Relaxed surfaces of BaPtAs (P-6m2)

Miller indices refer to the conventional cell with roughly a = 4.3 Å, c = 4.8 Å. A slab's termination, or an adsorbate's site, needn't be the most stable one. Unless it was free, the lattice is the bulk crystal's, which may come from another functional.

A (10-11) slab (5 As, 5 Ba and 5 Pt atoms), relaxed in r2SCAN with the first 3 atoms held:
15
Lattice="4.3279 0 0 2.164 6.1055 0 0 0 28.6212" pbc="T T F"
Pt 4.328 2.639 13.817
Ba 2.164 5.308 14.311
As 2.164 1.872 14.804
Pt 2.164 1.184 8.27
Ba 4.328 3.833 8.416
As 4.328 0.382 8.786
Pt 2.164 4.974 10.731
Ba 2.164 1.542 11.43
As 4.328 4.223 11.847
Pt 2.164 0.352 16.792
Ba 4.328 3.009 17.21
As 2.164 5.692 17.834
Pt 2.164 4.142 19.81
Ba 2.164 0.674 20.266
As 4.328 3.35 20.524

A (11-22) slab (20 As, 20 Ba and 20 Pt atoms), relaxed in r2SCAN:
60
Lattice="6.4777 0 0 0 14.9924 0 0 0 31.9009" pbc="T T F"
Ba 0.195 14.894 7.907
As 3.54 13.705 8.011
Pt 3.227 1.062 8.206
As 1.749 2.551 9.335
Pt 1.944 12.498 9.365
Ba 4.982 3.715 9.524
Ba 5.168 11.191 9.498
As 1.864 10.122 9.705
Pt 1.651 4.837 10.001
Pt 0.373 1.296 10.962
As 0.175 6.379 11.1
Ba 3.495 7.501 11.098
Pt 0.37 8.807 11.075
As 0.425 13.729 11.088
Ba 3.636 14.954 11.197
As 5.427 2.482 12.726
Pt 5.328 5.006 12.676
As 5.39 10.012 12.699
Pt 5.38 12.515 12.723
Ba 2.128 3.714 12.816
Ba 2.169 11.311 12.799
Ba 0.709 0.008 14.311
Pt 3.94 1.262 14.337
As 3.924 6.271 14.315
Pt 3.938 8.766 14.308
Ba 0.687 7.522 14.358
As 4.018 13.756 14.396
As 2.487 2.5 15.95
Ba 5.726 3.759 15.95
Pt 2.487 5.004 15.95
As 2.487 9.998 15.95
Ba 5.726 11.243 15.95
Pt 2.487 12.516 15.95
Ba 4.288 7.522 17.543
As 0.957 13.756 17.505
Ba 4.266 0.008 17.59
Pt 1.035 1.262 17.563
As 1.051 6.271 17.586
Pt 1.037 8.766 17.593
Ba 2.846 3.714 19.085
Ba 2.806 11.311 19.102
As 6.025 2.482 19.175
Pt 6.125 5.006 19.225
As 6.063 10.012 19.202
Pt 6.073 12.515 19.177
Ba 1.339 14.954 20.704
As 4.8 6.379 20.801
Ba 1.48 7.501 20.803
Pt 4.605 8.807 20.825
As 4.55 13.729 20.813
Pt 4.602 1.296 20.939
Pt 3.324 4.837 21.9
As 3.111 10.122 22.195
Ba 6.47 3.715 22.377
Ba 6.285 11.191 22.403
Pt 3.031 12.498 22.536
As 3.226 2.551 22.566
Pt 1.748 1.062 23.695
As 1.435 13.705 23.89
Ba 4.78 14.894 23.994

A (11-20) slab (7 As, 7 Ba and 7 Pt atoms), relaxed in r2SCAN:
21
Lattice="4.8197 0 0 0 7.4962 0 0 0 28.7838" pbc="T T F"
As 2.41 2.473 7.767
Ba 0 7.355 7.831
Pt 2.41 4.822 8.336
Pt 2.41 1.328 9.907
Ba 0 3.717 10.067
As 2.41 6.383 10.157
As 2.41 2.517 12.212
Pt 2.41 5.046 12.235
Ba 0 0.06 12.275
Pt 2.41 1.279 14.392
Ba 0 3.752 14.392
As 2.41 6.273 14.392
Ba 0 0.06 16.509
Pt 2.41 5.046 16.549
As 2.41 2.517 16.572
As 2.41 6.383 18.627
Ba 0 3.717 18.716
Pt 2.41 1.328 18.876
Pt 2.41 4.822 20.447
As 2.41 2.473 21.017
Ba 0 7.355 20.953

A (11-21) slab (16 As, 16 Ba and 16 Pt atoms), relaxed in r2SCAN:
48
Lattice="7.4962 0 0 0 10.5664 0 0 0 31.5929" pbc="T T F"
Ba 7.296 10.423 8.044
As 2.47 8.485 8.661
As 6.233 2.857 8.906
Pt 4.814 8.759 9.294
Pt 1.058 3.151 9.38
Ba 7.417 6.17 9.645
Ba 3.6 1.044 9.798
Pt 5.07 3.928 10.75
Pt 1.362 9.256 10.705
As 2.632 4.118 10.907
As 6.407 9.253 11.032
Ba 3.765 7.079 11.813
Ba 0.005 1.781 11.984
Pt 1.252 4.937 12.782
As 6.252 4.872 12.798
As 2.498 10.185 12.806
Pt 4.987 10.167 12.847
Ba 3.805 2.678 13.83
Ba 0.062 7.933 13.852
As 6.288 0.378 14.832
Pt 1.295 0.475 14.841
As 2.549 5.69 14.787
Pt 5.062 5.781 14.82
Ba 0.017 3.569 15.806
Ba 3.766 8.805 15.786
Pt 5.043 1.333 16.752
As 2.54 1.429 16.761
Pt 1.314 6.593 16.773
As 6.297 6.684 16.806
Ba 3.81 4.441 17.741
Ba 0.057 9.696 17.763
Pt 1.239 2.207 18.746
As 6.246 2.189 18.787
Pt 5 7.437 18.811
As 2.504 7.502 18.795
Ba 3.753 0.027 19.608
Ba 0.017 5.295 19.78
As 2.658 3.121 20.561
As 6.38 8.256 20.685
Pt 1.322 8.446 20.843
Pt 5.11 3.118 20.888
Ba 7.348 0.763 21.795
Ba 3.669 6.204 21.948
Pt 4.806 9.223 22.213
Pt 1.066 3.615 22.299
As 2.484 9.517 22.687
As 6.218 3.889 22.932
Ba 3.548 1.951 23.549
